Relaxed surfaces of WNP (P63mc)

Miller indices refer to the conventional cell with roughly a = 3.1 Å, c = 9.0 Å. A slab's termination, or an adsorbate's site, needn't be the most stable one. Unless it was free, the lattice is the bulk crystal's, which may come from another functional.

A (0001) slab (4 N, 4 P and 4 W atoms), relaxed in r2SCAN with the first 6 atoms held:
12
Lattice="3.1145 0 0 -1.5573 2.6972 0 0 0 30.6804" pbc="T T F"
N 0 0 11.771
W 0 1.798 12.974
P 0 0 14.508
N 0 0 16.172
W 1.557 0.899 17.375
P 0 0 18.909
N 0 0 7.618
W 1.557 0.899 8.505
P 0 0 10.106
N 0 0 20.57
W 0 1.798 21.785
P 0 0 23.4

A (10-14) slab (14 N, 14 P and 14 W atoms), relaxed in r2SCAN with the first 18 atoms held:
42
Lattice="3.1145 0 0 0 13.9241 0 0 0 25.5912" pbc="T T F"
W 1.557 10.451 10.78
N 1.557 1.335 10.985
N 1.557 8.298 10.985
W 0 2.792 11.348
P 0 5.156 11.401
P 0 12.118 11.401
W 0 8.361 12.485
N 0 6.208 12.69
N 0 13.17 12.69
W 1.557 0.702 13.054
P 1.557 3.066 13.106
P 1.557 10.028 13.106
W 1.557 6.271 14.19
N 1.557 4.118 14.395
N 1.557 11.08 14.395
P 0 0.976 14.811
P 0 7.938 14.811
W 0 12.536 14.759
W 1.557 0.709 7.446
N 1.557 5.768 7.617
N 1.557 12.704 7.682
P 0 9.345 7.8
P 0 2.295 8.029
W 0 6.895 8.01
W 0 12.484 9.061
N 0 3.475 9.213
N 0 10.342 9.231
W 1.557 4.904 9.615
P 1.557 0.259 9.723
P 1.557 7.274 9.725
N 0 2.094 16.008
W 0 4.221 15.962
N 0 9.079 16.023
W 1.557 10.505 16.527
P 1.557 5.875 16.588
P 1.557 12.854 16.592
W 1.557 2.035 17.399
N 1.557 0.209 17.626
N 1.557 7.181 17.669
W 0 8.438 17.874
P 0 3.579 18.505
P 0 10.698 18.46

A (10-13) slab (12 N, 12 P and 12 W atoms), relaxed in r2SCAN with the first 12 atoms held:
36
Lattice="3.1145 0 0 1.5573 11.9563 0 0 0 25.7945" pbc="T T F"
P 3.115 2.353 11.341
N 3.115 10.469 11.475
W 3.115 0.007 11.627
W 3.115 5.681 11.957
P 1.557 7.419 12.334
N 3.115 3.578 12.467
P 1.557 0.528 13.327
N 1.557 8.644 13.46
W 3.115 10.138 13.612
W 1.557 3.855 13.943
P 3.115 5.593 14.32
N 1.557 1.753 14.453
P 3.114 5.981 7.193
N 1.557 2.41 7.517
W 3.115 3.58 7.749
W 3.114 9.281 8.124
P 1.557 10.956 8.359
N 3.115 7.104 8.499
N 3.114 0.338 9.405
P 1.557 4.205 9.402
W 1.557 1.828 9.613
W 1.557 7.468 9.948
P 3.115 9.245 10.362
N 1.557 5.404 10.524
P 1.557 10.653 15.27
N 3.115 6.871 15.401
W 1.557 8.355 15.637
W 3.115 2.076 15.979
N 1.557 11.928 16.309
P 1.557 3.801 16.386
N 1.557 5.233 17.259
W 3.115 6.549 17.354
P 3.115 8.865 17.485
W 1.557 0.127 17.696
N 3.115 10.32 18.236
P 3.115 1.801 18.567
